Relaxed surfaces of AlLiMg14O16 (P4/mmm)

Miller indices refer to the conventional cell with roughly a = 5.9 Å, c = 8.4 Å. A slab's termination, or an adsorbate's site, needn't be the most stable one. Unless it was free, the lattice is the bulk crystal's, which may come from another functional.

A (001) slab (2 Al, 2 Li, 28 Mg and 32 O atoms), relaxed in r2SCAN with the first 32 atoms held:
64
Lattice="5.9234 0 0 0 5.9234 0 0 0 28.9263" pbc="T T F"
O 0 0 11.243
O 2.962 0 11.33
Mg 1.498 1.498 11.315
Mg 4.426 1.498 11.315
O 0 2.962 11.33
O 2.962 2.962 11.34
Mg 1.498 4.426 11.315
Mg 4.426 4.426 11.315
Mg 0 0 13.422
Mg 2.962 0 13.422
O 1.47 1.47 13.422
O 4.454 1.47 13.422
Mg 0 2.962 13.422
Mg 2.962 2.962 13.422
O 1.47 4.454 13.422
O 4.454 4.454 13.422
O 2.962 0 15.515
Mg 1.498 1.498 15.53
Mg 4.426 1.498 15.53
O 0 2.962 15.515
O 2.962 2.962 15.504
Mg 1.498 4.426 15.53
Mg 4.426 4.426 15.53
O 0 0 15.601
Al 0 0 17.594
Mg 2.962 0 17.594
O 1.367 1.367 17.594
O 4.556 1.367 17.594
Mg 0 2.962 17.594
Li 2.962 2.962 17.594
O 1.367 4.556 17.594
O 4.556 4.556 17.594
O 2.962 0 7.135
O 0 2.962 7.135
O 2.962 2.962 7.122
Mg 1.503 1.503 7.205
Mg 4.42 1.503 7.205
Mg 1.503 4.42 7.205
Mg 4.42 4.42 7.205
O 0 0 7.269
Al 0 0 9.24
Mg 2.962 0 9.246
Mg 0 2.962 9.246
O 1.371 1.371 9.253
O 4.552 1.371 9.253
Li 2.962 2.962 9.256
O 1.371 4.552 9.253
O 4.552 4.552 9.253
O 0 0 19.588
O 2.962 0 19.671
Mg 1.499 1.499 19.662
Mg 4.425 1.499 19.662
O 0 2.962 19.671
O 2.962 2.962 19.675
Mg 1.499 4.425 19.662
Mg 4.425 4.425 19.662
Mg 0 0 21.738
Mg 2.962 0 21.747
Mg 0 2.962 21.747
Mg 2.962 2.962 21.745
O 1.476 1.476 21.787
O 4.447 1.476 21.787
O 1.476 4.447 21.787
O 4.447 4.447 21.787

A (001) slab (2 Al, 2 Li, 28 Mg and 32 O atoms), relaxed in r2SCAN with the first 32 atoms held:
64
Lattice="5.9234 0 0 0 5.9234 0 0 0 29.015" pbc="T T F"
Mg 0 0 11.332
Mg 2.962 0 11.332
O 1.47 1.47 11.332
O 4.454 1.47 11.332
Mg 0 2.962 11.332
Mg 2.962 2.962 11.332
O 1.47 4.454 11.332
O 4.454 4.454 11.332
O 2.962 0 13.424
Mg 1.498 1.498 13.44
Mg 4.426 1.498 13.44
O 0 2.962 13.424
O 2.962 2.962 13.414
Mg 1.498 4.426 13.44
Mg 4.426 4.426 13.44
O 0 0 13.511
Al 0 0 15.504
Mg 2.962 0 15.504
O 1.367 1.367 15.504
O 4.556 1.367 15.504
Mg 0 2.962 15.504
Li 2.962 2.962 15.504
O 1.367 4.556 15.504
O 4.556 4.556 15.504
O 0 0 17.498
O 2.962 0 17.584
Mg 1.498 1.498 17.569
Mg 4.426 1.498 17.569
O 0 2.962 17.584
O 2.962 2.962 17.594
Mg 1.498 4.426 17.569
Mg 4.426 4.426 17.569
Mg 2.962 0 7.135
O 1.344 1.344 7.137
O 4.58 1.344 7.137
Mg 0 2.962 7.135
O 1.344 4.58 7.137
O 4.58 4.58 7.137
Li 2.962 2.962 7.184
Al 0 0 7.305
O 0 0 9.198
O 2.962 0 9.237
Mg 1.503 1.503 9.219
Mg 4.42 1.503 9.219
O 0 2.962 9.237
O 2.962 2.962 9.239
Mg 1.503 4.42 9.219
Mg 4.42 4.42 9.219
Mg 0 0 19.679
Mg 2.962 0 19.68
O 1.475 1.475 19.673
O 4.449 1.475 19.673
Mg 0 2.962 19.68
Mg 2.962 2.962 19.679
O 1.475 4.449 19.673
O 4.449 4.449 19.673
O 0 0 21.808
O 2.962 0 21.807
Mg 1.48 1.48 21.762
Mg 4.443 1.48 21.762
O 0 2.962 21.807
O 2.962 2.962 21.8
Mg 1.48 4.443 21.762
Mg 4.443 4.443 21.762
